Relaxed surfaces of InTaO4 (P2/c)

Miller indices refer to the conventional cell with roughly a = 4.8 Å, b = 5.8 Å, c = 5.2 Å, beta = 91.4°. A slab's termination, or an adsorbate's site, needn't be the most stable one. Unless it was free, the lattice is the bulk crystal's, which may come from another functional.

A (010) slab with H added as an adsorbate (1 H, 8 In, 32 O and 8 Ta atoms, net moment 1 μB), relaxed in r2SCAN with the first 16 atoms held:
49
Lattice="4.724 5.1667 0 -4.9609 5.1667 0 0 0 25.1042" pbc="T T F"
O 1.185 2.899 6.198
O -1.376 4.861 6.197
O 3.467 4.857 6.196
O 1.067 8.068 6.196
In -0.037 1.294 6.718
In -0.152 6.464 6.718
Ta -2.515 3.88 7.317
Ta 2.326 3.879 7.317
O -1.418 2.316 7.839
O -3.615 5.442 7.84
O 1.228 5.442 7.839
O -1.536 7.482 7.84
O 1.309 2.894 8.991
O -1.498 4.864 8.99
O 3.345 4.865 8.989
O 1.189 8.059 8.989
Ta -2.577 6.456 9.439
Ta 2.267 6.465 9.437
In -0.077 3.875 10.237
In -0.223 9.048 10.258
O -1.223 2.085 10.624
O -3.825 5.684 10.619
O 1.028 5.684 10.622
O -1.342 7.247 10.617
O -1.288 4.66 11.935
O 1.073 3.135 12.026
O 3.552 4.679 12.006
O 0.939 8.252 12.005
In -0.152 6.448 12.346
In -0.058 1.326 12.367
Ta -2.513 3.91 13.12
Ta 2.362 3.863 13.217
O -3.585 5.487 13.54
O -1.52 2.272 13.622
O -1.565 7.431 13.573
O 1.233 5.52 13.665
O -1.503 4.821 14.732
O 1.292 2.863 14.794
O 3.37 4.853 14.828
O 1.131 8.164 14.997
Ta -2.611 6.416 15.267
Ta 2.269 6.373 15.301
H -3.088 3.618 15.558
In -0.109 3.865 15.908
O -1.345 2.262 16.394
O -3.679 5.435 16.392
O 1.134 5.431 16.45
O -1.433 7.203 16.422
In -0.555 9.133 16.544

A (010) slab with H added as an adsorbate (1 H, 8 In, 32 O and 8 Ta atoms, net moment 1 μB), relaxed in r2SCAN with the first 16 atoms held:
49
Lattice="4.724 5.1667 0 -4.9609 5.1667 0 0 0 25.1042" pbc="T T F"
O 1.185 2.899 6.198
O -1.376 4.861 6.197
O 3.467 4.857 6.196
O 1.067 8.068 6.196
In -0.037 1.294 6.718
In -0.152 6.464 6.718
Ta -2.515 3.88 7.317
Ta 2.326 3.879 7.317
O -1.418 2.316 7.839
O -3.615 5.442 7.84
O 1.228 5.442 7.839
O -1.536 7.482 7.84
O 1.309 2.894 8.991
O -1.498 4.864 8.99
O 3.345 4.865 8.989
O 1.189 8.059 8.989
Ta -2.574 6.467 9.439
Ta 2.267 6.459 9.437
In -0.112 3.883 10.236
In -0.203 9.041 10.26
O -1.218 2.073 10.621
O -3.809 5.678 10.618
O 1.035 5.672 10.626
O -1.326 7.24 10.618
O 1.098 3.1 11.938
O -1.258 4.629 12.019
O 3.598 4.675 12.006
O 0.987 8.247 12.006
In -0.04 1.309 12.345
In -0.126 6.435 12.368
Ta 2.323 3.849 13.119
Ta -2.544 3.902 13.213
O -1.561 7.445 13.535
O -3.582 5.499 13.572
O 1.344 5.491 13.625
O -1.418 2.247 13.666
O 1.334 2.956 14.748
O -1.471 4.898 14.78
O 1.17 8.086 14.832
O 3.414 4.765 15.027
Ta -2.525 6.514 15.265
Ta 2.268 6.57 15.305
H 2.857 4.173 15.568
In -0.079 3.909 15.917
O 1.163 5.507 16.395
O -3.701 5.733 16.424
O -1.433 7.453 16.393
O -1.315 2.339 16.451
In 0.1 8.992 16.526

A (010) slab with H added as an adsorbate (1 H, 8 In, 32 O and 8 Ta atoms, net moment 1 μB), relaxed in r2SCAN with the first 16 atoms held:
49
Lattice="4.724 5.1667 0 -4.9609 5.1667 0 0 0 25.1042" pbc="T T F"
O 1.185 2.899 6.198
O -1.376 4.861 6.197
O 3.467 4.857 6.196
O 1.067 8.068 6.196
In -0.037 1.294 6.718
In -0.152 6.464 6.718
Ta -2.515 3.88 7.317
Ta 2.326 3.879 7.317
O -1.418 2.316 7.839
O -3.615 5.442 7.84
O 1.228 5.442 7.839
O -1.536 7.482 7.84
O 1.309 2.894 8.991
O -1.498 4.864 8.99
O 3.345 4.865 8.989
O 1.189 8.059 8.989
Ta -2.577 6.462 9.436
Ta 2.269 6.462 9.435
In -0.093 3.877 10.249
In -0.211 9.048 10.259
O -1.22 2.076 10.617
O -3.815 5.68 10.619
O 1.029 5.684 10.621
O -1.335 7.248 10.617
O 1.077 3.079 11.975
O 3.545 4.633 11.996
O -1.26 4.686 11.983
O 0.974 8.291 12.034
In -0.147 6.485 12.329
In -0.052 1.275 12.35
Ta 2.309 3.823 13.186
Ta -2.469 3.914 13.197
O -1.438 2.29 13.574
O -3.594 5.504 13.613
O 1.245 5.484 13.596
O -1.55 7.422 13.633
O 1.266 2.892 14.797
O 3.337 4.825 14.751
O -1.503 4.885 14.831
O 1.259 8.095 14.848
Ta 2.201 6.404 15.16
Ta -2.622 6.463 15.285
In -0.252 8.985 15.9
In -0.099 3.953 16.189
O -1.122 1.876 16.398
O -3.869 5.539 16.404
O 1.093 5.725 16.415
O -1.478 7.412 16.426
H -0.297 1.35 16.544

A (010) slab (8 In, 32 O and 8 Ta atoms), relaxed in r2SCAN with the first 16 atoms held:
48
Lattice="4.724 5.1667 0 -4.9609 5.1667 0 0 0 25.1042" pbc="T T F"
O 1.185 2.899 6.198
O -1.376 4.861 6.197
O 3.467 4.857 6.196
O 1.067 8.068 6.196
In -0.037 1.294 6.718
In -0.152 6.464 6.718
Ta -2.515 3.88 7.317
Ta 2.326 3.879 7.317
O -1.418 2.316 7.839
O -3.615 5.442 7.84
O 1.228 5.442 7.839
O -1.536 7.482 7.84
O 1.309 2.894 8.991
O -1.498 4.864 8.99
O 3.345 4.865 8.989
O 1.189 8.059 8.989
Ta -2.575 6.462 9.439
Ta 2.268 6.462 9.439
In -0.094 3.877 10.246
In -0.212 9.044 10.245
O -1.217 2.075 10.623
O -3.814 5.68 10.623
O 1.029 5.68 10.623
O -1.335 7.242 10.623
O 1.092 3.094 11.981
O -1.273 4.656 11.983
O 3.57 4.656 11.981
O 0.974 8.262 11.982
In -0.032 1.293 12.36
In -0.15 6.46 12.359
Ta -2.512 3.874 13.167
Ta 2.331 3.874 13.165
O -1.433 2.277 13.617
O -3.588 5.473 13.615
O 1.255 5.472 13.614
O -1.551 7.444 13.616
O 1.292 2.854 14.764
O -1.474 4.893 14.768
O 3.37 4.894 14.765
O 1.173 8.019 14.767
Ta -2.572 6.457 15.289
Ta 2.27 6.454 15.289
In -0.092 3.869 15.887
In -0.209 9.04 15.887
O -1.313 2.266 16.411
O -3.713 5.479 16.409
O 1.13 5.474 16.408
O -1.432 7.438 16.409
